Relaxed point defects in N6S5 (C2/c)

Each is one defect in a periodic cell, named by the atoms that it adds and removes. Nearby atoms may have rearranged, and its site needn't be the most stable one. Unless it was free, the lattice is the bulk crystal's, which may come from another functional.

One interstitial Fe atom (FeN36S30, charge +1, atomic moments summing to 1 μB), loosely relaxed in r2SCAN+rVV10:
67
Lattice="-6.602 0 -6.9225 0 11.0276 0 6.4014 5.5138 -7.2373" pbc="T T T"
N 0.014 6.929 -13.927
S -0.444 6.278 -12.437
S 0.502 10.028 -11.827
N 1.826 15.04 -11.662
N -1.329 7.007 -11.356
N 2.268 7.221 -10.876
S -1.57 8.476 -10.707
N -2.145 12.537 -10.687
N -0.157 9.322 -10.574
S 2.738 14.217 -10.59
S -0.805 13.411 -10.429
N 3.257 9.583 -10.133
N -1.242 3.896 -9.796
S 1.564 6.41 -9.616
S -2.829 11.697 -9.511
N -4.304 7.16 -9.298
N 0 12.61 -9.261
S 2.65 10.27 -8.892
S -1.932 4.53 -8.586
N 0.868 7.277 -8.485
N 5.155 12.614 -8.458
S 3.682 6.348 -8.36
N -3.624 12.515 -8.378
S -4.995 6.259 -8.166
S -0.745 11.716 -8.168
N 2.061 9.544 -7.673
N -2.616 3.78 -7.413
N 1.144 4.058 -7.274
N 5.375 9.438 -7.327
S 6.011 13.343 -7.285
S 1.667 7.961 -7.241
S -2.882 2.16 -7.121
S -6.306 3.06 -7.092
N 3.041 7.098 -7.115
S 2.522 14.229 -7.14
S -2.079 8.8 -6.959
N -5.604 6.984 -6.868
N -3.449 9.692 -6.935
N -1.467 12.451 -6.921
N 2.116 12.653 -6.65
N -2.424 7.208 -6.494
N 3.375 3.936 -5.974
S 0.53 4.825 -6.003
S 4.863 10.24 -6.009
N -5.328 3.487 -5.759
N -1.11 9.437 -5.821
Fe -4.766 1.537 -5.559
S -3.889 10.393 -5.571
S 1.558 11.956 -5.397
S -2.882 6.478 -5.222
N -0.171 3.957 -4.851
S 2.7 4.803 -4.809
N 4.196 9.449 -4.822
S -1.655 10.269 -4.572
N 1.012 12.655 -4.14
N -3.381 7.146 -3.931
S 0.665 3.223 -3.672
N 0.055 7.062 -3.664
S 1.449 7.89 -3.551
N 2.068 4.029 -3.549
S -2.714 2.539 -3.403
N -2.239 9.484 -3.3
N 1.071 9.464 -3.056
S -0.547 6.271 -2.403
N -1.969 1.712 -2.252
S 0.517 10.131 -1.783
N -0.013 9.406 -0.534

One interstitial Fe atom (FeN36S30, charge +4), loosely relaxed in r2SCAN+rVV10:
67
Lattice="-6.602 0 -6.9225 0 11.0276 0 6.4014 5.5138 -7.2373" pbc="T T T"
N 0.267 6.747 -13.176
S -0.798 6.066 -12.226
S 0.644 9.965 -12.087
N -2.323 9.635 -11.735
N 2.038 15.288 -11.631
N -1.762 7.035 -11.512
N 2.296 7.274 -11.092
N 0.017 9.104 -10.89
S -1.499 8.579 -10.815
S 2.88 14.301 -10.601
S -1.42 13.437 -10.501
N 3.254 9.537 -10.152
N -2.874 12.79 -10.142
N -1.347 3.977 -9.878
S 1.47 6.385 -9.883
N -0.349 12.543 -9.652
N -4.253 7.084 -9.244
S 2.598 10.212 -8.919
S -3.171 11.825 -8.922
N 0.796 7.322 -8.805
S -1.846 4.753 -8.657
S 3.523 6.174 -8.448
S -0.715 11.836 -8.289
S -5.024 6.141 -8.189
N 2.043 9.433 -7.714
N -3.556 1.706 -7.556
N -2.376 4.076 -7.358
S 1.509 7.867 -7.427
N 1.359 3.945 -7.292
S 5.897 13.172 -7.346
N 2.777 6.874 -7.248
N 5.293 9.058 -7.245
S -6.391 2.738 -7.02
S -1.97 8.797 -7.017
N -1.024 12.755 -6.986
S 2.724 14.177 -6.956
N -5.679 6.869 -6.911
N -3.298 9.781 -6.924
S -2.344 2.564 -6.769
N -2.362 7.251 -6.511
N 2.379 12.618 -6.405
S 0.561 4.79 -6.18
N -5.198 3.505 -6.109
S 4.952 10.204 -6.117
N -0.913 9.413 -5.945
Fe -4.285 1.688 -5.766
N 3.369 3.953 -5.67
S -3.568 10.529 -5.547
S -2.977 6.554 -5.284
S 1.596 11.971 -5.243
N -0.319 3.997 -5.101
S 2.485 4.876 -4.708
S -1.363 10.155 -4.607
N 0.743 12.71 -4.194
N -3.507 7.244 -4.018
S 0.365 3.268 -3.822
N 0.168 7.092 -3.722
N 1.734 4.088 -3.511
S 1.548 7.901 -3.487
S -2.627 2.525 -3.374
N -2.008 9.373 -3.37
N 1.208 9.433 -2.86
S -0.508 6.227 -2.55
N -2.053 1.585 -2.237
S 0.548 10.031 -1.605
N -1.276 6.975 -1.362
N -0.155 9.271 -0.463

One interstitial Co atom (CoN36S30, charge +1, atomic moments summing to 2 μB), loosely relaxed in r2SCAN+rVV10:
67
Lattice="-6.602 0 -6.9225 0 11.0276 0 6.4014 5.5138 -7.2373" pbc="T T T"
N 0.151 7.16 -13.548
S -0.588 6.435 -12.406
N 1.883 14.873 -11.783
S 0.473 10.319 -11.673
N -1.305 7.118 -11.229
S -1.659 8.701 -10.764
N -2.199 12.565 -10.754
S 2.809 14.132 -10.676
N 1.97 6.916 -10.648
N -0.257 9.492 -10.514
S -0.948 13.577 -10.492
N -1.601 3.959 -9.805
S -2.763 11.667 -9.557
N -0.007 12.792 -9.432
S 1.363 6.294 -9.289
N -4.271 7.196 -9.214
S 2.935 10.119 -9.229
S -2.12 4.569 -8.497
N 5.123 12.722 -8.492
S -0.587 11.745 -8.367
N -3.51 12.448 -8.367
S 3.615 6.159 -8.248
N 0.875 7.316 -8.16
S -5.032 6.349 -8.085
N 2.461 9.5 -7.906
N 5.836 9.561 -7.357
S 5.931 13.465 -7.297
N -2.51 3.719 -7.227
N 1.008 3.97 -7.232
S 1.896 8.087 -7.159
S -2.742 1.983 -7.084
S -1.953 8.605 -7.07
N -3.348 9.43 -7.06
N 3.161 7.07 -7.017
N -1.277 12.356 -7.043
S 2.416 14.209 -7.001
S -5.821 3.201 -6.79
N -5.678 7.12 -6.832
N -2.282 7.029 -6.542
N 2.075 12.626 -6.522
S 5.074 10.326 -6.159
S 0.303 4.799 -6.063
N -1.015 9.325 -5.958
N 3.13 3.962 -5.765
S -3.887 10.195 -5.756
N -5.055 3.964 -5.525
S -2.802 6.367 -5.255
S 1.379 11.953 -5.327
Co -2.806 4.209 -5.246
N 4.248 9.476 -5.094
N -0.552 3.955 -4.958
S 2.331 4.811 -4.682
S -1.624 10.167 -4.741
N 0.657 12.676 -4.174
N -3.306 7.033 -3.966
S 0.23 3.205 -3.697
N 0.127 7.131 -3.642
S -2.949 2.007 -3.462
N 1.58 4.053 -3.471
S 1.528 7.947 -3.483
N -2.179 9.404 -3.442
N -3.103 3.746 -3.262
N 1.151 9.528 -3.001
S -0.53 6.363 -2.393
N -2.095 1.397 -2.255
S 0.535 10.223 -1.773
N -0.083 9.528 -0.546

One interstitial Co atom (CoN36S30, charge -1), loosely relaxed in r2SCAN+rVV10:
67
Lattice="-6.602 0 -6.9225 0 11.0276 0 6.4014 5.5138 -7.2373" pbc="T T T"
N 0.036 7.252 -13.619
S -0.589 6.523 -12.409
N 1.793 14.811 -11.854
S 0.278 10.48 -11.759
N -1.264 7.191 -11.2
N 1.982 6.878 -10.78
S 2.7 14.002 -10.751
S -1.705 8.75 -10.731
N -0.352 9.637 -10.557
N -2.203 12.543 -10.601
S -0.942 13.582 -10.335
N -1.478 3.937 -9.682
S 1.443 6.214 -9.408
S 2.785 10.183 -9.375
S -2.82 11.71 -9.396
N -4.267 7.18 -9.28
N -0.038 12.712 -9.262
S 3.698 6.284 -8.375
N 5.178 12.668 -8.44
S -1.898 4.65 -8.336
N 0.884 7.19 -8.281
S -0.682 11.771 -8.154
N -3.578 12.522 -8.223
S -4.952 6.333 -8.105
N 2.304 9.493 -8.035
N 5.576 9.584 -7.379
S 1.848 8.109 -7.325
S 6.023 13.426 -7.278
N 1.167 4.002 -7.154
N -2.582 3.829 -7.091
N 3.173 7.12 -7.135
N -3.399 9.398 -7.101
S -2.04 8.483 -7.045
S 2.561 14.217 -7.034
S -2.819 2.121 -6.949
S -6.035 3.302 -6.873
N -5.582 7.107 -6.851
N -1.354 12.482 -6.867
N 2.165 12.626 -6.585
N -2.322 6.957 -6.546
S 4.802 10.324 -6.17
S 0.524 4.751 -5.89
N -1.113 9.261 -5.923
N 3.386 3.901 -5.83
S -3.976 10.15 -5.812
N -5.275 4.113 -5.628
Co -3.344 4.245 -5.389
S 1.558 11.904 -5.37
S -2.548 6.241 -5.148
N 4.096 9.441 -5.048
N -0.18 3.86 -4.752
S 2.682 4.737 -4.659
S -1.74 10.127 -4.733
N 1.012 12.569 -4.095
N -3.316 6.974 -3.966
S -2.995 2.109 -3.627
S 0.654 3.116 -3.576
N 0.086 7.079 -3.633
N -3.295 3.839 -3.494
S 1.472 7.903 -3.524
N 2.03 3.951 -3.42
N -2.313 9.374 -3.436
N 1.108 9.485 -3.043
N -2.103 1.61 -2.389
S -0.524 6.304 -2.365
S 0.499 10.181 -1.816
N -0.074 9.497 -0.563

One interstitial Co atom (CoN36S30, atomic moments summing to 1.4 μB), loosely relaxed in r2SCAN+rVV10:
67
Lattice="-6.602 0 -6.9225 0 11.0276 0 6.4014 5.5138 -7.2373" pbc="T T T"
N 0.051 7.199 -13.599
S -0.605 6.478 -12.404
S 0.268 10.42 -11.758
N 1.858 14.837 -11.849
N -1.301 7.152 -11.214
S -1.736 8.719 -10.758
N 2.012 6.834 -10.732
S 2.754 14.14 -10.687
N 3.113 9.269 -10.648
N -0.375 9.585 -10.56
N -2.186 12.579 -10.625
S -0.897 13.57 -10.366
N -1.393 3.952 -9.69
S 1.433 6.213 -9.363
S -2.788 11.703 -9.436
N -4.315 7.169 -9.302
S 2.723 10.158 -9.342
N 0.021 12.688 -9.334
S -1.968 4.631 -8.405
N 5.145 12.696 -8.443
S 3.686 6.238 -8.31
N 0.881 7.231 -8.262
S -0.619 11.722 -8.239
N -3.529 12.489 -8.244
S -5.009 6.314 -8.139
N 2.387 9.487 -7.973
N 5.602 9.557 -7.384
S 1.855 8.089 -7.274
S 6.003 13.437 -7.282
N -2.546 3.755 -7.155
N 1.093 4 -7.149
N 3.152 7.095 -7.079
N -3.322 9.434 -7.095
S -2.733 2.068 -6.982
S -1.926 8.606 -7.04
S 2.496 14.22 -7.042
S -6.017 3.254 -6.865
N -5.613 7.085 -6.865
N -1.278 12.405 -6.935
N 2.139 12.626 -6.585
N -2.327 7.043 -6.545
S 4.832 10.305 -6.184
S 0.455 4.769 -5.897
N -1.027 9.324 -5.896
N 3.318 3.921 -5.846
S -3.895 10.183 -5.797
N -5.271 4.057 -5.619
S 1.543 11.915 -5.359
Co -3.21 4.243 -5.348
S -2.862 6.38 -5.261
N 4.089 9.44 -5.071
N -0.267 3.888 -4.756
S 2.611 4.758 -4.68
S -1.67 10.189 -4.712
N 0.96 12.591 -4.107
N -3.307 7.05 -3.945
S 0.581 3.13 -3.586
N 0.04 7.08 -3.647
S -2.963 2.077 -3.545
S 1.435 7.903 -3.549
N 1.957 3.97 -3.441
N -2.252 9.452 -3.409
N 1.084 9.486 -3.052
S -0.574 6.321 -2.371
N -2.083 1.545 -2.309
S 0.527 10.193 -1.804
N -0.035 9.501 -0.549

One interstitial Co atom (CoN36S30, charge +3), loosely relaxed in r2SCAN+rVV10:
67
Lattice="-6.602 0 -6.9225 0 11.0276 0 6.4014 5.5138 -7.2373" pbc="T T T"
S -0.413 6.461 -12.45
N 1.874 14.691 -11.788
S 0.659 10.308 -11.577
N -1.228 7.107 -11.32
S -1.519 8.669 -10.775
N -2.293 12.626 -10.777
S 2.798 14.046 -10.653
N 1.967 6.9 -10.633
N -0.079 9.398 -10.502
S -1.093 13.682 -10.487
N -1.894 3.974 -9.73
S -2.787 11.669 -9.602
N -0.078 12.911 -9.502
S 1.374 6.326 -9.238
N -4.278 7.245 -9.237
S 3.136 10.167 -9.25
S -0.556 11.766 -8.485
N 5.106 12.758 -8.484
S -2.354 4.577 -8.415
N -3.494 12.411 -8.348
S 3.66 6.188 -8.239
S -5.051 6.407 -8.106
N 0.938 7.416 -8.15
N 2.676 9.546 -7.947
N 6.088 9.619 -7.29
S 5.925 13.507 -7.299
N 0.855 3.916 -7.234
S 1.994 8.16 -7.184
S -2.694 1.853 -7.063
N -2.511 3.686 -7.119
S -1.982 8.536 -7.063
N -3.383 9.31 -7.051
N -1.217 12.283 -7.098
N 3.241 7.138 -7.03
S 2.299 14.211 -6.992
S -5.597 3.241 -6.77
N -5.678 7.165 -6.837
N -2.371 6.841 -6.562
N 2.019 12.651 -6.432
N -5.983 1.701 -6.275
S 0.15 4.825 -6.137
S 5.292 10.375 -6.097
N -1.064 9.174 -5.921
N 2.986 4.05 -5.794
S -3.929 10.07 -5.745
N -4.796 3.985 -5.436
S 1.205 11.999 -5.304
Co -2.784 4.094 -5.223
S -2.8 6.246 -5.248
N 4.43 9.536 -5.07
N -0.779 4.017 -5.024
S 2.152 4.873 -4.734
S -1.66 10.073 -4.729
N 0.392 12.748 -4.226
N -3.223 6.842 -3.93
S 0.047 3.262 -3.708
N 0.104 7.17 -3.651
S -2.961 1.991 -3.471
N 1.377 4.111 -3.531
S 1.508 7.992 -3.5
N -2.204 9.306 -3.423
N -3.063 3.761 -3.308
N 1.12 9.573 -3.025
S -0.527 6.41 -2.384
N -2.074 1.412 -2.28
S 0.518 10.264 -1.787
N -0.084 9.569 -0.551

One interstitial Co atom (CoN36S30, charge +2, atomic moments summing to 1 μB), loosely relaxed in r2SCAN+rVV10:
67
Lattice="-6.602 0 -6.9225 0 11.0276 0 6.4014 5.5138 -7.2373" pbc="T T T"
N 0.319 7.164 -13.506
S -0.486 6.433 -12.412
N 1.875 14.828 -11.777
S 0.626 10.294 -11.628
N -1.242 7.108 -11.257
S -1.541 8.692 -10.778
N -2.22 12.61 -10.801
S 2.8 14.122 -10.653
N 1.976 6.847 -10.604
N -0.115 9.438 -10.508
S -1.016 13.655 -10.488
N -1.792 3.969 -9.74
S -2.749 11.668 -9.624
N -0.034 12.877 -9.472
N 4.298 6.886 -9.421
S 3.092 10.112 -9.312
S 1.35 6.302 -9.217
N -4.281 7.229 -9.229
N 5.12 12.749 -8.489
S -2.275 4.57 -8.428
S -0.554 11.759 -8.443
N -3.479 12.422 -8.399
S 3.606 6.161 -8.155
N 0.899 7.412 -8.152
S -5.048 6.393 -8.094
N 2.64 9.529 -7.982
N 6.047 9.569 -7.324
S 5.926 13.5 -7.295
N -2.526 3.67 -7.155
N 0.886 3.92 -7.228
S 1.944 8.176 -7.183
S -2.713 1.87 -7.091
S -1.967 8.604 -7.086
N -3.367 9.409 -7.067
N -1.234 12.305 -7.083
N 3.164 7.127 -6.963
S 2.321 14.205 -6.984
S -5.64 3.181 -6.769
N -5.679 7.158 -6.832
N -2.301 7.006 -6.554
N 2.03 12.63 -6.465
S 0.162 4.789 -6.109
S 5.262 10.343 -6.141
N -1.03 9.29 -5.961
N 2.991 4.01 -5.753
S -3.904 10.158 -5.752
N -4.857 3.944 -5.477
S -2.808 6.375 -5.261
S 1.274 11.96 -5.306
Co -2.801 4.057 -5.248
N 4.403 9.509 -5.103
N -0.747 3.96 -5.011
S 2.149 4.838 -4.699
S -1.639 10.137 -4.745
N 0.472 12.695 -4.213
N -3.296 7.009 -3.961
S 0.048 3.205 -3.718
N 0.115 7.172 -3.655
N 1.372 4.072 -3.504
S 1.517 7.988 -3.494
S -2.934 1.886 -3.439
N -2.189 9.387 -3.435
N -3.067 3.689 -3.342
N 1.148 9.567 -3.002
S -0.524 6.406 -2.396
S 0.527 10.257 -1.775
N -0.097 9.562 -0.551
